Relaxed structures: C2/m TaSb2(10-1) on Pm-3m ZrIr3(111)

3 cells of TaSb2(10-1) on 4 of ZrIr3(111), with [101] along [1-21]; the film is strained by +3.1% and +1.2% in the plane and −1.2% along its normal. The learned potential PET-MAD placed the film on the substrate, for up to three pairs of terminations. DFT then relaxed up to 6 Å on each side of the interface, with the rest of the substrate held and the rest of the film rigid, and the same atoms of each slab alone.

The interface (72 Ir, 36 Sb, 18 Ta and 24 Zr atoms), relaxed in r2SCAN+rVV10:
150
Lattice="0 9.6577 0 -11.1517 0 0 0 0 38.4" pbc="T T F"
Ir -11.149 1.609 7.229
Zr -8.359 1.608 7.224
Ir -5.573 1.609 7.229
Zr -2.784 1.608 7.224
Ir -9.76 4.019 7.228
Ir -6.971 4.023 7.227
Ir -4.184 4.019 7.228
Ir -1.395 4.023 7.227
Zr -11.147 6.437 7.224
Ir -8.361 6.438 7.229
Zr -5.572 6.437 7.224
Ir -2.785 6.438 7.229
Ir -6.972 8.848 7.228
Ir -1.396 8.848 7.228
Ir -9.759 8.852 7.227
Ir -4.183 8.852 7.227
Ir -9.753 0.811 9.439
Ir -6.973 0.807 9.439
Ir -4.177 0.811 9.439
Ir -1.397 0.807 9.439
Ir -8.364 3.213 9.439
Zr -5.581 3.222 9.424
Ir -2.789 3.213 9.439
Zr -0.005 3.222 9.424
Ir -9.761 5.636 9.439
Ir -6.965 5.639 9.439
Ir -4.185 5.636 9.439
Ir -1.389 5.639 9.439
Ir -5.577 8.042 9.439
Ir -0.001 8.042 9.439
Zr -8.368 8.051 9.424
Zr -2.792 8.051 9.424
Ir -8.364 0 11.72
Zr -5.576 0 11.72
Ir -2.788 0 11.72
Zr 0 0 11.72
Ir -9.758 2.414 11.72
Ir -6.97 2.414 11.72
Ir -4.182 2.414 11.72
Ir -1.394 2.414 11.72
Zr -8.364 4.829 11.72
Ir -5.576 4.829 11.72
Zr -2.788 4.829 11.72
Ir 0 4.829 11.72
Ir -9.758 7.243 11.72
Ir -6.97 7.243 11.72
Ir -4.182 7.243 11.72
Ir -1.394 7.243 11.72
Zr -8.37 1.605 13.981
Ir -5.576 1.606 13.984
Zr -2.788 1.614 13.99
Ir -0.005 1.617 14.014
Ir -9.773 4.016 14.013
Ir -6.977 4.013 13.976
Ir -4.179 4.02 13.991
Ir -1.388 4.022 14.022
Ir -8.376 6.435 14.001
Zr -5.579 6.43 13.973
Ir -2.785 6.439 14.014
Zr -0.006 6.438 14.002
Ir -6.976 8.84 13.98
Ir -4.177 8.845 13.993
Ir -9.766 8.851 14.001
Ir -1.402 8.855 14.019
Ir -6.968 0.799 16.246
Zr -5.584 3.216 16.23
Ir -7.006 5.597 16.232
Ir -4.163 5.614 16.244
Ir -5.587 8.058 16.225
Ir -9.761 0.805 16.273
Ir -4.193 0.811 16.263
Ir -1.42 0.816 16.295
Ir -8.372 3.232 16.27
Ir -2.796 3.236 16.307
Zr -0.015 3.223 16.35
Ir -9.748 5.619 16.295
Ir -1.413 5.63 16.316
Zr -8.373 8.056 16.263
Zr -2.789 8.062 16.326
Ir -0.008 8.062 16.303
Zr -5.576 0.004 18.428
Ir -5.582 4.799 18.414
Ir -4.299 7.14 18.438
Ir -6.96 7.173 18.404
Ir -8.391 0.051 18.549
Zr -0.021 0.116 18.45
Ir -6.965 2.422 18.489
Ir -4.216 2.418 18.5
Ir -11.145 4.833 18.544
Zr -8.36 4.817 18.532
Zr -2.791 4.85 18.542
Ir -9.73 7.202 18.503
Ir -2.792 0.1 18.616
Ir -9.681 2.388 18.582
Ir -1.393 7.203 18.619
Ir -1.464 2.425 18.805
Sb -3.333 8.156 20.54
Sb -10.921 8.039 20.645
Sb -7.247 8.469 20.58
Sb -10.95 2.931 20.769
Sb -3.357 2.752 20.918
Sb -7.197 2.659 21.029
Ta -1.511 0.643 21.514
Ta -9.247 0.697 21.477
Ta -5.202 0.716 21.651
Ta -5.33 7.353 22.34
Ta -8.989 7.324 22.424
Ta -1.607 7.295 22.47
Sb -7.156 5.093 22.643
Sb -10.886 5.125 22.726
Sb -3.467 5.107 22.669
Sb -10.885 9.19 23.601
Sb -3.413 9.213 23.582
Sb -7.193 9.252 23.575
Sb -9.048 2.217 24.163
Sb -5.307 2.219 24.185
Sb -1.589 2.217 24.166
Sb -5.321 6.257 24.932
Sb -9.016 6.221 24.982
Sb -1.603 6.206 25.013
Ta -7.167 4.087 25.435
Ta -3.463 4.086 25.449
Ta -10.883 4.077 25.469
Ta -10.888 1.013 26.124
Ta -7.17 1.013 26.124
Ta -3.453 1.013 26.124
Sb -9.029 8.54 26.679
Sb -5.311 8.54 26.679
Sb -1.594 8.54 26.679
Sb -9.03 2.843 27.412
Sb -5.313 2.843 27.412
Sb -1.596 2.843 27.412
Sb -10.889 5.623 27.979
Sb -7.171 5.623 27.979
Sb -3.454 5.623 27.979
Sb -10.883 0.023 29.001
Sb -7.166 0.023 29.001
Sb -3.449 0.023 29.001
Ta -9.029 7.396 29.271
Ta -5.311 7.396 29.271
Ta -1.594 7.396 29.271
Ta -9.031 4.369 29.819
Ta -5.314 4.369 29.819
Ta -1.597 4.369 29.819
Sb -10.886 2.416 30.687
Sb -7.168 2.416 30.687
Sb -3.451 2.416 30.687
Sb -10.886 6.235 31.203
Sb -7.169 6.235 31.203
Sb -3.452 6.235 31.203

The strained slab of C2/m TaSb2(10-1) alone (36 Sb and 18 Ta atoms), relaxed in r2SCAN+rVV10:
54
Lattice="0 9.6577 0 -11.1517 0 0 0 0 24" pbc="T T F"
Sb -10.927 8.51 6.617
Sb -7.21 8.51 6.617
Sb -3.492 8.51 6.617
Sb -10.927 2.667 7.104
Sb -7.21 2.667 7.104
Sb -3.492 2.667 7.104
Ta -9.068 0.707 7.934
Ta -5.351 0.707 7.934
Ta -1.634 0.707 7.934
Ta -9.068 7.33 8.477
Ta -5.351 7.33 8.477
Ta -1.634 7.33 8.477
Sb -10.927 5.064 8.795
Sb -7.21 5.064 8.795
Sb -3.492 5.064 8.795
Sb -10.927 9.157 9.801
Sb -7.209 9.157 9.801
Sb -3.492 9.157 9.801
Sb -9.068 2.212 10.399
Sb -5.35 2.212 10.399
Sb -1.633 2.212 10.399
Sb -9.068 6.263 11.112
Sb -5.35 6.263 11.112
Sb -1.633 6.263 11.112
Ta -10.926 4.117 11.625
Ta -7.209 4.117 11.625
Ta -3.492 4.117 11.625
Ta -10.926 1.016 12.319
Ta -7.208 1.016 12.319
Ta -3.491 1.016 12.319
Sb -9.066 8.543 12.873
Sb -5.349 8.543 12.873
Sb -1.632 8.543 12.873
Sb -9.068 2.847 13.606
Sb -5.351 2.847 13.606
Sb -1.634 2.847 13.606
Sb -10.926 5.627 14.173
Sb -7.209 5.627 14.173
Sb -3.492 5.627 14.173
Sb -10.921 0.027 15.195
Sb -7.204 0.027 15.195
Sb -3.487 0.027 15.195
Ta -9.067 7.4 15.466
Ta -5.349 7.4 15.466
Ta -1.632 7.4 15.466
Ta -9.069 4.373 16.013
Ta -5.352 4.373 16.013
Ta -1.635 4.373 16.013
Sb -10.924 2.42 16.882
Sb -7.206 2.42 16.882
Sb -3.489 2.42 16.882
Sb -10.924 6.239 17.397
Sb -7.207 6.239 17.397
Sb -3.49 6.239 17.397
